Relaxed structures: Fm-3m Al(110) on Fm-3m LaH2(111)

10 cells of Al(110) on 8 of LaH2(111), with [001] along [10-1]; the film is strained by +0.4% and −1.6% in the plane and +0.6% along its normal. The learned potential PET-MAD placed the film on the substrate, for up to three pairs of terminations. DFT then relaxed up to 6 Å on each side of the interface, with the rest of the substrate held and the rest of the film rigid, and the same atoms of each slab alone.

The interface (Al90H64La32), relaxed in r2SCAN+rVV10:
186
Lattice="7.9914 0 0 0 13.8415 0 0 0 38.4" pbc="T T F"
H 3.992 2.307 6.921
H 7.988 2.307 6.921
H 1.994 5.767 6.921
H 5.99 5.767 6.921
H 3.992 9.227 6.921
H 7.988 9.227 6.921
H 1.994 12.688 6.921
H 5.99 12.688 6.921
La 1.997 3.458 7.814
La 5.992 3.458 7.814
La 3.995 6.918 7.814
La 7.99 6.918 7.814
La 1.997 10.379 7.814
La 5.992 10.379 7.814
La 3.995 13.839 7.814
La 7.99 13.839 7.814
H 1.988 1.149 8.533
H 5.984 1.149 8.533
H 3.986 4.609 8.533
H 7.982 4.609 8.533
H 1.988 8.07 8.533
H 5.984 8.07 8.533
H 3.986 11.53 8.533
H 7.982 11.53 8.533
H 0 0.002 10.155
H 3.995 0.002 10.155
H 1.997 3.462 10.155
H 5.993 3.462 10.155
H 0 6.923 10.155
H 3.995 6.923 10.155
H 1.997 10.383 10.155
H 5.993 10.383 10.155
La 2 1.153 11.004
La 5.996 1.153 11.004
La 0.002 4.613 11.004
La 3.998 4.613 11.004
La 2 8.074 11.004
La 5.996 8.074 11.004
La 0.002 11.534 11.004
La 3.998 11.534 11.004
H 0 2.307 11.822
H 3.996 2.307 11.822
H 1.998 5.767 11.822
H 5.994 5.767 11.822
H 0 9.228 11.822
H 3.996 9.228 11.822
H 1.998 12.688 11.822
H 5.994 12.688 11.822
H 1.998 1.153 13.454
H 5.994 1.153 13.454
H 0 4.614 13.454
H 3.996 4.614 13.454
H 1.998 8.074 13.454
H 5.994 8.074 13.454
H 0 11.535 13.454
H 3.996 11.535 13.454
La 0.001 9.217 14.199
La 3.996 9.217 14.199
La 0.001 2.292 14.283
La 3.997 2.292 14.283
La 1.999 5.761 14.277
La 5.995 5.761 14.277
La 1.999 12.703 14.264
La 5.995 12.703 14.264
H 1.999 10.376 14.919
H 5.994 10.376 14.92
H 1.999 3.462 15.075
H 5.995 3.462 15.075
H 0.002 6.918 15.152
H 3.998 6.918 15.152
H 0.002 13.839 15.167
H 3.998 13.839 15.167
H 0.005 9.262 16.625
H 4.001 9.262 16.625
H 2.002 5.775 16.722
H 5.998 5.776 16.722
H 2.003 12.769 16.702
H 5.999 12.769 16.702
H 0.004 2.26 16.76
H 4 2.26 16.76
H 2.004 8.073 16.841
H 6 8.073 16.843
La 2.002 10.414 17.305
La 5.999 10.414 17.305
La 2.003 3.536 17.496
La 5.998 3.537 17.496
La 0.006 7.032 17.653
La 4.002 7.033 17.654
La 0.006 13.739 17.68
La 4.002 13.74 17.68
H 0.005 11.49 17.762
H 4 11.491 17.756
H 0.005 4.683 17.877
H 4 4.683 17.877
H 2.004 1.121 18.275
H 6 1.121 18.277
Al 2.013 8.976 20.121
Al 6.009 8.976 20.121
Al 2.012 11.982 20.116
Al 6.008 11.982 20.116
Al 2.01 0.949 20.164
Al 6.006 0.949 20.164
Al 2.01 6.191 20.221
Al 6.006 6.191 20.221
Al 2.014 3.571 20.596
Al 6.01 3.571 20.596
Al 0.015 10.493 21.431
Al 4.011 10.493 21.431
Al 0.014 13.304 21.431
Al 4.009 13.304 21.431
Al 0.014 7.682 21.481
Al 4.01 7.682 21.481
Al 0.015 2.162 21.671
Al 4.011 2.162 21.671
Al 0.015 4.959 21.725
Al 4.011 4.959 21.725
Al 2.013 11.875 22.942
Al 6.009 11.875 22.942
Al 2.013 0.774 23.043
Al 6.009 0.774 23.043
Al 2.013 9.124 22.952
Al 6.009 9.124 22.952
Al 2.013 6.369 23.054
Al 6.009 6.369 23.054
Al 2.013 3.548 23.224
Al 6.009 3.548 23.224
Al 0.016 7.759 24.43
Al 4.011 7.759 24.43
Al 0.015 10.499 24.416
Al 4.011 10.499 24.416
Al 0.016 13.218 24.422
Al 4.011 13.218 24.422
Al 0.015 2.152 24.523
Al 4.011 2.152 24.523
Al 0.015 4.98 24.524
Al 4.011 4.98 24.524
Al 2.013 0.802 25.945
Al 6.009 0.802 25.945
Al 2.013 3.571 25.945
Al 6.009 3.571 25.945
Al 2.013 6.339 25.945
Al 6.009 6.339 25.945
Al 2.013 9.107 25.945
Al 6.009 9.107 25.945
Al 2.013 11.876 25.945
Al 6.009 11.876 25.945
Al 0.015 2.184 27.391
Al 4.01 2.184 27.391
Al 0.015 4.952 27.391
Al 4.01 4.952 27.391
Al 0.015 7.72 27.391
Al 4.01 7.72 27.391
Al 0.015 10.489 27.391
Al 4.01 10.489 27.391
Al 0.015 13.257 27.391
Al 4.01 13.257 27.391
Al 2.014 0.797 28.767
Al 6.009 0.797 28.767
Al 2.014 3.565 28.767
Al 6.009 3.565 28.767
Al 2.014 6.334 28.767
Al 6.009 6.334 28.767
Al 2.014 9.102 28.767
Al 6.009 9.102 28.767
Al 2.014 11.87 28.767
Al 6.009 11.87 28.767
Al 0.017 2.175 30.244
Al 4.012 2.175 30.244
Al 0.017 4.943 30.244
Al 4.012 4.943 30.244
Al 0.017 7.712 30.244
Al 4.012 7.712 30.244
Al 0.017 10.48 30.244
Al 4.012 10.48 30.244
Al 0.017 13.248 30.244
Al 4.012 13.248 30.244
Al 2.015 0.788 31.574
Al 6.011 0.788 31.574
Al 2.015 3.557 31.574
Al 6.011 3.557 31.574
Al 2.015 6.325 31.574
Al 6.011 6.325 31.574
Al 2.015 9.093 31.574
Al 6.011 9.093 31.574
Al 2.015 11.862 31.574
Al 6.011 11.862 31.574

The strained slab of Fm-3m Al(110) alone (Al90), relaxed in r2SCAN+rVV10:
90
Lattice="7.9914 0 0 0 13.8415 0 0 0 25.6" pbc="T T F"
Al 2.018 0.807 7.113
Al 6.014 0.807 7.113
Al 2.018 3.576 7.113
Al 6.014 3.576 7.113
Al 2.018 6.344 7.113
Al 6.014 6.344 7.113
Al 2.018 9.112 7.113
Al 6.014 9.112 7.113
Al 2.018 11.88 7.113
Al 6.014 11.88 7.113
Al 0.02 2.192 8.425
Al 4.016 2.192 8.425
Al 0.02 4.96 8.425
Al 4.016 4.96 8.425
Al 0.02 7.728 8.425
Al 4.016 7.728 8.425
Al 0.02 10.497 8.425
Al 4.016 10.497 8.425
Al 0.02 13.265 8.425
Al 4.016 13.265 8.425
Al 2.018 0.809 9.91
Al 6.014 0.809 9.91
Al 2.018 3.577 9.91
Al 6.014 3.577 9.91
Al 2.018 6.346 9.91
Al 6.014 6.346 9.91
Al 2.018 9.114 9.91
Al 6.014 9.114 9.91
Al 2.018 11.882 9.91
Al 6.014 11.882 9.91
Al 0.02 2.194 11.32
Al 4.016 2.194 11.32
Al 0.02 4.963 11.32
Al 4.016 4.963 11.32
Al 0.02 7.731 11.32
Al 4.016 7.731 11.32
Al 0.02 10.499 11.32
Al 4.016 10.499 11.32
Al 0.02 13.268 11.32
Al 4.016 13.267 11.32
Al 2.018 0.812 12.79
Al 6.014 0.812 12.79
Al 2.018 3.58 12.79
Al 6.014 3.58 12.79
Al 2.018 6.349 12.79
Al 6.014 6.349 12.79
Al 2.018 9.117 12.79
Al 6.014 9.117 12.79
Al 2.018 11.885 12.79
Al 6.014 11.885 12.79
Al 0.019 2.193 14.236
Al 4.015 2.193 14.236
Al 0.019 4.962 14.236
Al 4.015 4.962 14.236
Al 0.019 7.73 14.236
Al 4.015 7.73 14.236
Al 0.019 10.498 14.236
Al 4.015 10.498 14.236
Al 0.019 13.266 14.236
Al 4.015 13.266 14.236
Al 2.018 0.807 15.613
Al 6.014 0.807 15.613
Al 2.018 3.575 15.613
Al 6.014 3.575 15.613
Al 2.018 6.343 15.613
Al 6.014 6.343 15.613
Al 2.018 9.112 15.613
Al 6.014 9.112 15.613
Al 2.018 11.88 15.613
Al 6.014 11.88 15.613
Al 0.021 2.184 17.09
Al 4.017 2.184 17.09
Al 0.021 4.953 17.09
Al 4.017 4.953 17.09
Al 0.021 7.721 17.09
Al 4.017 7.721 17.09
Al 0.021 10.489 17.09
Al 4.017 10.489 17.09
Al 0.021 13.258 17.09
Al 4.017 13.258 17.09
Al 2.02 0.798 18.419
Al 6.016 0.798 18.419
Al 2.02 3.566 18.419
Al 6.016 3.566 18.419
Al 2.02 6.335 18.419
Al 6.016 6.335 18.419
Al 2.02 9.103 18.419
Al 6.016 9.103 18.419
Al 2.02 11.871 18.419
Al 6.016 11.871 18.419
